Relaxed structures from a DFT study of these cases:
- (cyclopentadienyl)tris(dimethylamido)hafnium adsorbed on a full inhibitor layer of thiophene (bound by thiophene → C4H4S*; 2.7 per nm²) on bare W(110)
- the reaction HfCp(NMe2)3 → Hf(C5H5)(NMe2)2* + NMe2* (HfCp(NMe2)3 = (cyclopentadienyl)tris(dimethylamido)hafnium) at a full inhibitor layer of thiophene (bound by thiophene → C4H4S*; 2.7 per nm²) on bare W(110)
- the reaction HfCp(NMe2)3 → C11H22HfN3* + H* (by C-H scission; HfCp(NMe2)3 = (cyclopentadienyl)tris(dimethylamido)hafnium) at a full inhibitor layer of thiophene (bound by thiophene → C4H4S*; 2.7 per nm²) on bare W(110)
- (cyclopentadienyl)tris(dimethylamido)hafnium adsorbed on a full inhibitor layer of thiophene (bound by thiophene → C4H4S*; 2.7 per nm²), less one molecule per cell, on bare W(110)
- the reaction HfCp(NMe2)3 → C11H22HfN3* + H* (by C-H scission; HfCp(NMe2)3 = (cyclopentadienyl)tris(dimethylamido)hafnium) at a full inhibitor layer of thiophene (bound by thiophene → C4H4S*; 2.7 per nm²), less one molecule per cell, on bare W(110)

They can include metastable forms and reference structures, such as a clean host or a free molecule. Learned potentials proposed many of the starting structures, and made any amorphous part.

A slab (C23H35HfN3S3W84), relaxed in r2SCAN+rVV10 with the first 42 atoms held:
149
Lattice="12.9382 0 0 -5.9863 11.47 0 0 0 27.5" pbc="T T F"
W 3.862 0.273 6
W 11.586 0.819 6
W 6.373 1.365 6
W 1.159 1.912 6
W 8.883 2.458 6
W 3.669 3.004 6
W -1.545 3.55 6
W 6.179 4.096 6
W 0.965 4.643 6
W 8.69 5.189 6
W 3.476 5.735 6
W -1.738 6.281 6
W 5.986 6.827 6
W 0.772 7.374 6
W 8.497 7.92 6
W 3.283 8.466 6
W -1.931 9.012 6
W 5.793 9.558 6
W 0.579 10.104 6
W -4.635 10.651 6
W 3.09 11.197 6
W 0 0 8.235
W 7.724 0.546 8.235
W 2.51 1.092 8.235
W 10.235 1.639 8.235
W 5.021 2.185 8.235
W -0.193 2.731 8.235
W 7.531 3.277 8.235
W 2.317 3.823 8.235
W 10.042 4.37 8.235
W 4.828 4.916 8.235
W -0.386 5.462 8.235
W 7.338 6.008 8.235
W 2.124 6.554 8.235
W -3.09 7.101 8.235
W 4.635 7.647 8.235
W -0.579 8.193 8.235
W 7.145 8.739 8.235
W 1.931 9.285 8.235
W -3.283 9.832 8.235
W 4.441 10.378 8.235
W -0.772 10.924 8.235
W 1.16 1.916 10.43
W 0.579 10.108 10.449
W 3.852 0.254 10.474
W 11.571 0.806 10.488
W 6.357 1.366 10.475
W 8.883 2.468 10.479
W 3.673 3.003 10.468
W -1.537 3.581 10.477
W 6.182 4.094 10.465
W 0.964 4.636 10.474
W 8.688 5.208 10.463
W 3.482 5.734 10.47
W -1.743 6.283 10.481
W 6.003 6.822 10.452
W 0.778 7.357 10.483
W 8.505 7.946 10.473
W 3.3 8.489 10.477
W -1.925 9.013 10.483
W 5.789 9.552 10.474
W -4.633 10.657 10.477
W 3.078 11.201 10.476
W -0.189 2.687 12.648
W 7.513 3.245 12.632
W 4.805 4.895 12.625
W 7.309 5.985 12.614
W 2.141 6.576 12.647
W 7.104 8.697 12.631
W 0.068 0.021 12.651
W 7.764 0.581 12.659
W 2.53 1.159 12.65
W 10.273 1.638 12.653
W 5.031 2.226 12.651
W 2.302 3.873 12.651
W 9.985 4.341 12.713
W -3.112 7.065 12.662
W 4.63 7.574 12.683
W -0.587 8.234 12.658
W 1.904 9.282 12.676
W -0.748 10.966 12.694
W -0.333 5.523 12.783
W -3.365 9.789 12.799
W 4.554 10.409 12.784
C 0.529 4.089 14.2
C 5.361 8.987 14.232
C -4.169 11.242 14.229
S -1.648 9.469 14.546
S 2.838 10.758 14.518
C 4.108 0.796 14.612
C 11.221 3.008 14.633
H 1.576 4.112 14.637
S -2.026 5.81 14.554
C 3.082 7.952 14.649
H 6.393 8.993 14.686
H -5.193 11.228 14.703
C 2.655 0.786 14.825
C -0.266 3.065 14.829
C 10.262 4.12 14.809
C 2.142 9.088 14.778
C -0.951 11.132 14.798
C 4.533 7.986 14.854
H 4.569 1.721 15.003
H 10.789 2.074 15.035
H 7.106 6.338 15.061
H 2.635 7.039 15.077
H 2.252 1.517 15.523
H 0.18 2.347 15.514
H 4.674 4.034 15.473
H 4.961 7.263 15.544
H 9.527 4.045 15.603
H 1.383 9.049 15.555
H -0.193 11.188 15.573
H 6.846 4.717 15.738
C 7.223 5.707 15.986
H 8.308 5.649 16.152
C 4.436 3.866 16.518
H 2.329 4.56 16.641
H 7.151 8.307 16.775
C 3.193 4.133 17.128
N 6.557 6.289 17.121
H 1.477 7.465 17.244
H 3.396 9.034 17.254
H 6.338 3.054 17.356
C 5.309 3.348 17.508
C 7.257 7.504 17.521
H 8.334 7.312 17.632
C 1.928 7.028 18.149
N 3.372 7.097 18.123
C 3.801 8.488 18.117
H 4.889 8.571 18.065
Hf 4.878 5.718 18.2
H 1.578 6 18.234
C 3.295 3.796 18.499
H 6.884 7.873 18.479
C 4.603 3.303 18.733
H 1.524 7.589 19.005
H 3.471 9.01 19.028
H 2.519 3.904 19.243
H 4.992 2.963 19.681
H 7.391 5.148 19.66
N 5.571 6.114 20.077
C 6.842 5.568 20.507
H 3.902 7.122 20.839
H 7.478 6.344 20.959
C 4.849 6.701 21.183
H 6.72 4.773 21.261
H 5.431 7.507 21.657
H 4.628 5.963 21.97

A slab (C23H35HfN3S3W84), relaxed in r2SCAN+rVV10 with the first 42 atoms held:
149
Lattice="12.9382 0 0 -5.9863 11.47 0 0 0 27.5" pbc="T T F"
W 3.862 0.273 6
W 11.586 0.819 6
W 6.373 1.365 6
W 1.159 1.912 6
W 8.883 2.458 6
W 3.669 3.004 6
W -1.545 3.55 6
W 6.179 4.096 6
W 0.965 4.643 6
W 8.69 5.189 6
W 3.476 5.735 6
W -1.738 6.281 6
W 5.986 6.827 6
W 0.772 7.374 6
W 8.497 7.92 6
W 3.283 8.466 6
W -1.931 9.012 6
W 5.793 9.558 6
W 0.579 10.104 6
W -4.635 10.651 6
W 3.09 11.197 6
W 0 0 8.235
W 7.724 0.546 8.235
W 2.51 1.092 8.235
W 10.235 1.639 8.235
W 5.021 2.185 8.235
W -0.193 2.731 8.235
W 7.531 3.277 8.235
W 2.317 3.823 8.235
W 10.042 4.37 8.235
W 4.828 4.916 8.235
W -0.386 5.462 8.235
W 7.338 6.008 8.235
W 2.124 6.554 8.235
W -3.09 7.101 8.235
W 4.635 7.647 8.235
W -0.579 8.193 8.235
W 7.145 8.739 8.235
W 1.931 9.285 8.235
W -3.283 9.832 8.235
W 4.441 10.378 8.235
W -0.772 10.924 8.235
W 1.16 1.914 10.421
W 0.579 10.108 10.441
W 3.849 0.25 10.466
W 11.573 0.807 10.481
W 6.363 1.376 10.471
W 8.896 2.468 10.477
W 3.679 3.016 10.472
W -1.532 3.581 10.475
W 6.185 4.104 10.478
W 0.975 4.637 10.466
W 8.683 5.19 10.486
W 3.478 5.744 10.468
W -1.743 6.276 10.475
W 5.992 6.81 10.472
W 0.78 7.362 10.478
W 8.497 7.937 10.473
W 3.301 8.494 10.475
W -1.925 9.011 10.481
W 5.787 9.551 10.47
W -4.634 10.657 10.474
W 3.076 11.207 10.469
W 0.064 0.027 12.641
W 7.762 0.577 12.637
W 2.514 1.152 12.645
W 4.992 2.178 12.611
W -0.177 2.685 12.638
W 2.303 3.87 12.643
W 2.149 6.581 12.637
W -0.584 8.241 12.65
W 10.274 1.651 12.651
W 7.486 3.241 12.695
W 10.027 4.331 12.73
W 4.809 4.876 12.71
W 7.32 5.987 12.693
W -3.096 7.063 12.682
W 4.616 7.61 12.685
W 7.098 8.705 12.654
W 1.905 9.285 12.677
W -0.745 10.958 12.691
W -0.316 5.533 12.759
W -3.358 9.798 12.785
W 4.545 10.425 12.77
H 8.15 7.348 13.731
C 0.559 4.091 14.176
C 5.336 9.061 14.227
C -4.189 11.222 14.217
C 6.615 4.831 14.438
S -1.935 5.868 14.529
S -1.653 9.463 14.542
S 2.823 10.795 14.505
C 4.084 0.779 14.573
C 11.236 3.063 14.628
H 1.601 4.13 14.629
C 3.071 7.999 14.651
H 6.359 9.103 14.686
H -5.213 11.212 14.691
C 2.634 0.767 14.811
C -0.247 3.08 14.813
C 10.331 4.214 14.84
C 2.121 9.126 14.784
C -0.964 11.126 14.79
H 4.538 1.708 14.943
C 4.522 8.061 14.863
H 10.781 2.143 15.039
H 8.258 3.359 15.005
C 7.202 3.593 15.02
C 5.268 4.853 15.061
H 4.63 5.722 15.092
H 2.625 7.084 15.079
H 2.231 1.488 15.519
H 0.185 2.37 15.513
H 4.961 7.426 15.63
H 1.371 9.091 15.569
H -0.216 11.192 15.575
H 9.695 4.219 15.722
H -4.159 8.424 15.795
C 6.256 2.958 15.886
C 5.1 3.715 15.915
H 7.097 8.104 16.255
H 6.44 2.055 16.449
H 4.22 3.5 16.506
C 8.134 8.05 16.602
Hf 7.035 5.251 16.846
H 8.655 2.362 16.904
N 8.469 6.696 16.993
H -2.402 7.139 17.009
H 3.742 5.51 17.104
H 8.229 8.747 17.45
C -3.171 6.666 17.634
H 3.659 7.151 17.749
H -2.864 5.64 17.837
C 8.633 2.678 17.948
C 4.113 6.158 17.895
N 5.561 6.248 17.9
N 8.005 3.969 18.114
H 9.675 2.702 18.304
H 8.119 1.892 18.526
H -3.19 7.217 18.589
H 5.484 8.202 18.708
H 3.73 5.772 18.852
C 5.939 7.222 18.917
H 7.019 7.356 18.958
C 8.083 4.372 19.508
H 7.65 5.362 19.66
H 9.126 4.409 19.855
H 5.592 6.913 19.914
H 7.544 3.67 20.161

A slab (C23H35HfN3S3W84), relaxed in r2SCAN+rVV10 with the first 42 atoms held:
149
Lattice="12.9382 0 0 -5.9863 11.47 0 0 0 27.5" pbc="T T F"
W 3.862 0.273 6
W 11.586 0.819 6
W 6.373 1.365 6
W 1.159 1.912 6
W 8.883 2.458 6
W 3.669 3.004 6
W -1.545 3.55 6
W 6.179 4.096 6
W 0.965 4.643 6
W 8.69 5.189 6
W 3.476 5.735 6
W -1.738 6.281 6
W 5.986 6.827 6
W 0.772 7.374 6
W 8.497 7.92 6
W 3.283 8.466 6
W -1.931 9.012 6
W 5.793 9.558 6
W 0.579 10.104 6
W -4.635 10.651 6
W 3.09 11.197 6
W 0 0 8.235
W 7.724 0.546 8.235
W 2.51 1.092 8.235
W 10.235 1.639 8.235
W 5.021 2.185 8.235
W -0.193 2.731 8.235
W 7.531 3.277 8.235
W 2.317 3.823 8.235
W 10.042 4.37 8.235
W 4.828 4.916 8.235
W -0.386 5.462 8.235
W 7.338 6.008 8.235
W 2.124 6.554 8.235
W -3.09 7.101 8.235
W 4.635 7.647 8.235
W -0.579 8.193 8.235
W 7.145 8.739 8.235
W 1.931 9.285 8.235
W -3.283 9.832 8.235
W 4.441 10.378 8.235
W -0.772 10.924 8.235
W 1.16 1.914 10.421
W 0.578 10.108 10.441
W 3.848 0.249 10.466
W 11.573 0.807 10.481
W 6.363 1.376 10.471
W 8.896 2.469 10.477
W 3.679 3.015 10.471
W -1.531 3.581 10.474
W 6.185 4.104 10.478
W 0.975 4.637 10.465
W 8.684 5.19 10.486
W 3.478 5.744 10.467
W -1.743 6.276 10.474
W 5.992 6.81 10.472
W 0.78 7.362 10.479
W 8.496 7.936 10.473
W 3.3 8.494 10.476
W -1.926 9.011 10.481
W 5.786 9.551 10.47
W -4.635 10.656 10.473
W 3.075 11.207 10.469
W 0.063 0.027 12.64
W 7.761 0.577 12.637
W 2.515 1.152 12.647
W 4.991 2.178 12.611
W -0.176 2.684 12.637
W 2.303 3.87 12.642
W 2.152 6.581 12.637
W -0.586 8.241 12.65
W 10.272 1.652 12.65
W 7.486 3.241 12.694
W 10.029 4.33 12.733
W 4.809 4.875 12.709
W 7.321 5.988 12.693
W -3.096 7.063 12.682
W 4.615 7.608 12.686
W 7.098 8.703 12.655
W 1.903 9.285 12.679
W -0.745 10.958 12.691
W -0.313 5.532 12.755
W -3.358 9.798 12.783
W 4.543 10.425 12.77
H 8.149 7.349 13.734
C 0.56 4.091 14.172
C 5.332 9.06 14.228
C -4.193 11.22 14.215
C 6.612 4.833 14.435
S -1.93 5.871 14.526
S -1.657 9.463 14.542
S 2.821 10.796 14.506
C 4.078 0.779 14.579
C 11.234 3.068 14.626
H 1.604 4.124 14.625
C 3.064 7.999 14.646
H 6.352 9.101 14.69
H -5.219 11.21 14.687
C 2.629 0.762 14.814
C -0.249 3.084 14.811
C 10.331 4.22 14.842
C 2.117 9.127 14.785
C -0.968 11.126 14.791
C 4.516 8.06 14.862
H 4.53 1.708 14.951
H 10.777 2.148 15.035
H 8.259 3.369 15.003
C 7.202 3.597 15.017
C 5.267 4.854 15.061
H 4.628 5.722 15.093
H 2.617 7.083 15.072
H 2.223 1.483 15.521
H 0.181 2.377 15.517
H 4.95 7.428 15.633
H 1.37 9.092 15.573
H -0.22 11.193 15.576
H 9.694 4.225 15.723
H -4.323 8.526 15.787
C 6.261 2.965 15.89
C 5.104 3.719 15.921
H 6.974 8.171 16.37
H 6.449 2.064 16.458
H 4.228 3.506 16.517
C 8.035 8.126 16.631
Hf 7.035 5.273 16.829
H 8.656 2.362 16.867
H -2.469 7.284 16.915
N 8.42 6.769 16.968
H 3.733 5.512 17.08
H 8.186 8.806 17.485
C -3.193 6.761 17.553
H -2.841 5.74 17.703
H 3.641 7.125 17.789
C 8.695 2.712 17.899
C 4.101 6.13 17.896
N 5.549 6.231 17.904
N 8.073 4.007 18.062
H 9.756 2.75 18.19
H 8.22 1.946 18.531
H -3.19 7.276 18.528
H 3.719 5.705 18.836
H 5.434 8.15 18.787
C 5.917 7.175 18.953
H 6.993 7.337 18.984
C 8.217 4.439 19.443
H 7.79 5.43 19.597
H 9.276 4.485 19.737
H 5.593 6.821 19.943
H 7.714 3.748 20.135
